Relaxed point defects in MgC20N2F28 (P-1)

Each is one defect in a periodic cell, named by the atoms that it adds and removes. Nearby atoms may have rearranged, and its site needn't be the most stable one. Unless it was free, the lattice is the bulk crystal's, which may come from another functional.

Li in place of one Mg atom (C40F56LiMgN4, charge +1), loosely relaxed in r2SCAN+rVV10:
102
Lattice="-4.0493 9.5132 -0.0533 -1.9193 -4.723 9.2583 7.2109 4.6154 9.0317" pbc="T T T"
F -0.778 3.603 1.144
C -1.367 4.781 1.278
C -2.622 7.303 1.584
N -3.153 8.53 1.562
C -2.554 4.889 2.016
C -3.157 6.114 2.186
C 1.238 1.208 2.376
C 0.531 -0.164 2.732
C -1.007 0.064 2.77
F 0.863 2.246 3.125
F -1.387 0.954 3.692
F -1.721 8.472 3.987
F -0.363 4.409 4.095
C -2.997 8.901 4.074
F 0.276 6.428 4.589
F -3.726 7.902 4.591
F 1.019 0.417 4.999
C -0.435 5.385 5.033
F -1.726 5.769 5.115
F 1.958 3.583 5.452
F -0.394 2.483 5.954
F 2.335 5.627 6.069
C 1.608 4.539 6.305
F -4.297 5.863 6.258
F -1.642 -1.371 6.416
C 0.081 4.861 6.398
F 4.638 3.538 6.547
F 1.071 8.098 6.474
F -0.247 10.443 6.561
F -2.873 1.005 6.709
C -0.699 3.532 6.709
F -2.018 3.716 6.692
C -0.168 8.118 6.992
C -0.824 9.337 7.054
N -0.088 5.713 7.532
C -0.745 6.94 7.484
F 1.994 4.091 7.587
C 1.975 -0.082 7.696
F -4.593 4.235 7.67
F 1.355 1.103 7.793
F 2.19 12.588 7.901
F -0.381 3.162 8.029
C -2.006 7.078 8.081
C 4.564 6.993 8.155
C -2.667 8.291 8.16
C 3.922 8.198 8.263
F -2.6 5.997 8.615
F 3.985 5.912 8.673
F 0.184 -1.13 8.813
F 2.751 8.323 8.889
Li 7.198 4.603 9.036
Mg 0.587 4.686 9.129
F -1.525 1.076 9.349
F 1.068 10.578 9.466
F -2.757 3.488 9.564
F 3.811 3.429 9.655
C -2.695 1.2 9.978
C 3.907 1.132 10.098
C -3.334 2.407 10.085
C 3.228 2.335 10.175
F 1.587 6.211 10.197
F -0.967 -3.192 10.334
F -0.091 8.316 10.441
C -0.726 9.492 10.546
F 5.823 5.158 10.57
N 1.28 3.661 10.715
F -0.784 5.307 10.686
C 1.958 2.446 10.763
C 2.065 0.047 11.178
C 1.392 1.257 11.247
F 3.24 5.662 11.513
C 1.922 5.852 11.517
F 4.108 8.392 11.539
F 1.498 -1.075 11.645
F -3.404 5.852 11.675
F 0.152 1.257 11.764
C 1.144 4.526 11.847
F 2.879 10.767 11.839
F 5.53 3.543 11.995
C -0.377 4.866 11.967
F -1.107 3.786 12.221
F 1.639 6.912 12.267
F -0.707 5.831 12.817
F 2.965 3.64 13.121
C 1.672 4.011 13.21
F 0.226 8.989 13.238
F 4.959 1.506 13.657
F 0.974 2.957 13.653
C 4.232 0.501 14.166
F 2.954 0.922 14.25
F 1.596 4.984 14.152
F 2.623 8.456 14.545
F 0.384 7.153 15.111
C 2.242 9.339 15.473
C 0.703 9.561 15.508
C -0.004 8.189 15.857
C 4.39 3.282 16.061
C 3.788 4.507 16.229
N 4.381 0.863 16.679
C 3.855 2.092 16.66
C 2.597 4.616 16.963
F 2.008 5.794 17.096

Li in place of one Mg atom (C40F56LiMgN4, atomic moments summing to 0.7 μB), loosely relaxed in r2SCAN+rVV10:
102
Lattice="-4.0493 9.5132 -0.0533 -1.9193 -4.723 9.2583 7.2109 4.6154 9.0317" pbc="T T T"
F -0.734 3.611 1.214
C -1.335 4.795 1.351
N -3.241 8.515 1.537
C -2.635 7.293 1.599
C -2.54 4.885 2.038
C -3.166 6.11 2.168
C 1.255 1.194 2.348
C 0.533 -0.161 2.712
C -1.001 0.099 2.777
F 0.889 2.243 3.091
F -1.369 0.988 3.708
F -1.712 8.487 3.972
F -0.352 4.403 4.101
C -2.99 8.908 4.05
F 0.277 6.424 4.6
F -3.717 7.909 4.573
F 1.028 0.422 4.982
C -0.434 5.378 5.039
F -1.725 5.762 5.114
F 1.93 3.557 5.433
F -0.414 2.476 5.972
F 2.336 5.589 6.063
F -4.289 5.816 6.24
C 1.594 4.51 6.299
F -1.616 -1.347 6.447
C 0.075 4.865 6.408
F 1.084 8.122 6.489
F 4.617 3.551 6.578
F -0.235 10.461 6.569
F -2.88 1.008 6.669
C -0.707 3.537 6.719
F -2.025 3.727 6.701
C -0.157 8.13 7.008
C -0.817 9.35 7.051
N -0.05 5.723 7.546
C -0.73 6.941 7.481
F 1.987 4.045 7.57
F -4.588 4.18 7.649
C 1.972 -0.092 7.675
F 1.349 1.094 7.762
F 2.164 12.597 7.932
F -0.393 3.164 8.038
C 4.56 6.982 8.079
C -2.005 7.068 8.053
C -2.672 8.278 8.13
C 3.906 8.19 8.191
F 3.976 5.898 8.609
F -2.599 5.98 8.579
F 0.168 -1.156 8.765
F 2.736 8.288 8.838
Li 7.199 4.613 9.031
Mg 0.596 4.689 9.128
F -1.51 1.107 9.401
F 1.073 10.582 9.497
F -2.749 3.499 9.624
F 3.818 3.434 9.681
C -2.679 1.207 10.048
C 3.909 1.134 10.125
C 3.231 2.34 10.2
C -3.332 2.415 10.157
F 1.608 6.219 10.197
F -0.938 -3.201 10.306
F -0.091 8.317 10.479
F 5.819 5.212 10.588
C -0.727 9.496 10.57
N 1.257 3.66 10.71
F -0.773 5.345 10.691
C 1.952 2.449 10.768
C 2.059 0.045 11.187
C 1.385 1.256 11.238
F 3.256 5.657 11.515
C 1.938 5.851 11.512
F -3.384 5.838 11.648
F 4.115 8.39 11.579
F 1.488 -1.075 11.661
F 0.143 1.252 11.753
C 1.149 4.531 11.839
F 2.852 10.747 11.806
F 5.522 3.586 12.01
C -0.368 4.888 11.961
F -1.112 3.816 12.216
F 1.658 6.916 12.259
F -0.692 5.852 12.82
F 2.959 3.641 13.127
C 1.666 4.016 13.204
F 0.217 8.983 13.257
F 0.962 2.965 13.646
F 4.947 1.5 13.675
F 1.582 4.99 14.143
C 4.224 0.495 14.191
F 2.942 0.907 14.265
F 2.607 8.419 14.528
F 0.355 7.153 15.147
C 2.235 9.302 15.464
C 0.699 9.556 15.527
C -0.022 8.2 15.889
C 4.399 3.288 16.078
C 3.772 4.514 16.207
C 3.864 2.104 16.639
N 4.47 0.882 16.697
C 2.566 4.6 16.89
F 1.964 5.784 17.026

Li in place of one Mg atom (C100F140LiMg4N10, charge -1), relaxed in r2SCAN+rVV10:
255
Lattice="-8.509 -4.6356 9.345 -10.639 9.6006 0.0334 -3.1616 -14.1286 -8.9785" pbc="T T T"
F -9.309 -8.165 -8.598
C -10.508 -8.09 -7.984
C -11.176 -6.882 -7.877
F -4.552 -13.431 -7.405
N -13.132 -5.544 -7.357
C -12.45 -6.738 -7.291
C -5.747 -9.249 -6.965
C -6.415 -8.037 -6.895
C -12.997 -7.945 -6.81
F -11.141 -3.555 -6.553
C -12.471 -3.347 -6.601
F -7.096 -13.08 -6.488
F -6.313 -10.367 -6.478
F -7.645 -8.036 -6.353
C -13.263 -4.665 -6.259
C -8.185 -4.386 -6.205
C -14.78 -4.297 -6.151
F -15.526 -5.376 -5.872
F -8.932 -5.446 -5.929
F -8.691 -11.801 -5.764
F -12.739 -2.279 -5.823
F -8.499 -3.399 -5.367
F -15.093 -3.343 -5.249
F -4.874 -5.633 -4.995
F -7.424 -15.068 -4.852
F -3.49 -9.764 -4.874
F -11.471 -5.538 -4.916
C -6.167 -5.255 -4.941
C -12.767 -5.15 -4.874
F -10.074 -9.678 -4.789
F -6.876 -6.302 -4.498
F -2.874 -7.733 -4.391
F -13.472 -6.199 -4.418
F -9.464 -7.644 -4.305
F -16.046 -7.551 -4.219
C -3.585 -8.782 -3.952
F -6.264 -4.269 -4.016
F -8.817 -13.707 -3.872
C -10.175 -8.692 -3.867
F -4.878 -8.401 -3.893
F -12.851 -4.17 -3.935
C -16.755 -8.597 -3.781
F -11.466 -8.316 -3.809
F -11.891 -1.036 -3.484
F -7.84 -10.55 -3.429
F -14.423 -10.461 -3.341
F -7.658 -2.157 -3.027
F -10.197 -11.579 -2.892
F -7.411 -8.502 -2.868
F -14.248 -2.066 -2.941
F -11.46 1.011 -2.921
F -13.994 -8.413 -2.78
C -12.211 -0.052 -2.65
C -5.616 -0.142 -2.74
C -8.162 -9.564 -2.596
C -7.132 0.225 -2.628
C -14.746 -9.474 -2.507
C -9.676 -9.197 -2.489
C -13.725 0.314 -2.54
F -12.747 3.597 -2.505
C -16.26 -9.108 -2.404
F -8.694 -5.912 -2.449
F -15.274 -5.824 -2.359
F -3.447 -3.673 -2.422
F -11.243 -15.34 -2.312
F -10.028 -3.58 -2.327
C -7.933 -1.084 -2.288
F -9.249 -0.874 -2.3
F -12.565 -13.006 -2.174
C -10.475 -10.509 -2.154
F -5.201 -10.384 -2.247
F -11.79 -10.298 -2.164
F -16.611 -3.488 -2.238
C -14.524 -0.997 -2.206
C -17.063 -10.419 -2.074
C -3.338 -6.002 -1.997
C -9.926 -5.912 -1.913
C -4.008 -4.79 -1.931
C -16.507 -5.823 -1.825
C -10.596 -4.7 -1.845
C -17.176 -4.611 -1.757
C -13.135 -14.131 -1.69
C -7.943 2.316 -1.568
C -3.896 -7.195 -1.513
F -5.223 -0.581 -1.459
N -7.243 1.108 -1.51
N -9.788 -8.314 -1.37
C -10.485 -7.105 -1.43
F -11.815 -0.487 -1.365
N -13.837 1.198 -1.421
C -9.305 4.794 -1.39
F -7.767 -9.998 -1.311
N -16.374 -8.225 -1.284
C -17.069 -7.014 -1.343
C -5.258 -4.72 -1.339
C -11.846 -4.629 -1.255
F -9.935 5.969 -1.287
F -14.354 -9.91 -1.223
C -18.427 -4.544 -1.167
F -5.891 -3.541 -1.237
C -14.383 -14.052 -1.098
F -8.418 -12.961 -1.097
F -12.476 -3.448 -1.148
F -1.035 -1.555 -1.069
F -15.012 -12.864 -0.993
F -7.617 -1.437 -0.968
C -9.213 2.439 -0.987
C -5.166 -7.072 -0.931
F -14.209 -1.348 -0.88
C -9.887 3.643 -0.883
F -10.158 -10.863 -0.83
F -16.749 -10.779 -0.75
C -11.755 -6.981 -0.847
C -18.339 -6.896 -0.756
C -5.84 -5.867 -0.827
C -12.429 -5.776 -0.744
C -19.014 -5.689 -0.654
F -3.243 1.263 -0.562
F -9.807 1.341 -0.47
F -5.757 -8.17 -0.412
F -12.344 -8.078 -0.326
F -11.081 3.714 -0.269
F -18.916 -7.99 -0.232
F -7.032 -5.793 -0.21
F -9.561 -15.207 -0.068
F -13.618 -5.701 -0.122
Li -0.001 0.002 0.001
Mg -6.557 0.101 0.086
Mg -9.136 -9.34 0.227
Mg -13.174 0.177 0.173
Mg -15.752 -9.264 0.314
F -8.692 -3.462 0.523
F -12.748 6.044 0.47
F -15.278 -3.37 0.61
F -3.392 -1.172 0.633
F -11.229 -12.876 0.669
F -9.966 -1.085 0.726
F -16.553 -0.993 0.812
F -12.502 -10.503 0.87
F -19.07 -10.425 0.963
C -3.296 -3.474 1.056
C -9.881 -3.387 1.144
C -16.469 -3.296 1.227
C -3.97 -2.267 1.157
C -10.555 -2.181 1.247
F -5.561 1.617 1.151
F -12.151 1.701 1.23
C -12.422 -12.806 1.283
F -8.101 -7.815 1.28
C -17.144 -2.091 1.331
C -13.096 -11.601 1.387
F -14.693 -7.726 1.368
F -7.298 3.701 1.393
F -21.273 -7.615 1.464
F -9.834 -5.715 1.548
F -13.892 3.798 1.498
C -7.927 4.888 1.5
F -16.418 -5.622 1.637
C -3.883 -4.619 1.568
F -7.956 0.747 1.623
F -12.374 -15.132 1.686
C -10.464 -4.534 1.655
C -17.052 -4.443 1.739
C -5.24 -2.149 1.743
N -5.936 -0.937 1.684
F -14.543 0.836 1.711
C -13.004 -13.957 1.79
N -8.473 -10.36 1.821
F -10.495 -8.676 1.764
C -11.825 -2.058 1.83
N -12.522 -0.849 1.77
N -15.067 -10.271 1.91
F -17.087 -8.582 1.859
C -18.414 -1.968 1.913
C -14.367 -11.479 1.968
C -9.176 4.968 2.091
C -5.134 -4.552 2.157
C -11.714 -4.463 2.245
C -5.803 -3.34 2.226
C -18.302 -4.373 2.331
C -12.384 -3.25 2.313
C -18.971 -3.161 2.398
C -5.247 1.257 2.474
C -7.786 -8.165 2.606
F -5.699 -5.675 2.638
F -10.52 1.136 2.563
F -17.109 1.222 2.647
C -11.834 1.347 2.554
F -9.745 3.842 2.576
F -13.061 -8.288 2.701
C -14.377 -8.078 2.688
F -12.281 -5.582 2.727
F -11.068 6.177 2.714
F -18.862 -5.49 2.823
F -13.616 -3.25 2.85
F -7.036 -3.339 2.759
C -6.05 -0.055 2.804
F -9.562 -12.76 2.905
C -8.585 -9.477 2.94
C -12.634 0.035 2.889
C -7.564 0.31 2.907
C -15.178 -9.388 3.028
C -10.099 -9.111 3.05
C -14.148 0.401 2.996
F -8.316 -0.75 3.18
F -10.85 -10.174 3.321
F -8.062 -7.096 3.341
F -14.899 -0.661 3.268
F -12.113 2.417 3.292
F -14.652 -7.006 3.427
F -7.887 1.298 3.74
F -14.47 1.387 3.829
F -10.419 -8.127 3.884
F -10.844 -0.846 4.209
C -5.555 -0.566 4.181
F -9.46 -4.988 4.334
F -17.432 -0.762 4.293
C -12.135 -0.471 4.267
F -13.493 4.544 4.273
F -16.046 -4.893 4.416
C -18.725 -0.381 4.351
F -6.265 -1.612 4.62
F -12.846 -1.519 4.705
F -8.839 -2.96 4.82
F -19.435 -1.43 4.79
F -15.434 -2.861 4.898
F -12.236 0.516 5.189
C -9.545 -4.009 5.274
C -16.143 -3.907 5.341
F -10.84 -3.623 5.317
F -18.82 0.601 5.274
F -14.886 5.905 5.253
F -17.436 -3.53 5.395
F -7.216 -5.812 5.645
F -13.811 -5.764 5.766
F -9.571 -6.883 6.217
F -13.619 2.639 6.165
F -6.785 -3.781 6.275
F -13.378 -3.717 6.329
C -7.53 -4.862 6.551
C -9.048 -4.498 6.658
F -14.664 -1.127 6.753
F -15.996 1.204 6.877
F -15.213 3.917 6.889
C -9.839 -5.818 6.998
F -11.169 -5.609 6.952
C -9.314 -1.219 7.212
C -15.894 -1.126 7.295
C -16.562 0.086 7.365
C -9.863 -2.425 7.692
N -9.182 -3.621 7.757
F -17.757 4.268 7.803
C -11.137 -2.281 8.278
C -11.805 -1.073 8.386
F -13.003 -0.997 9
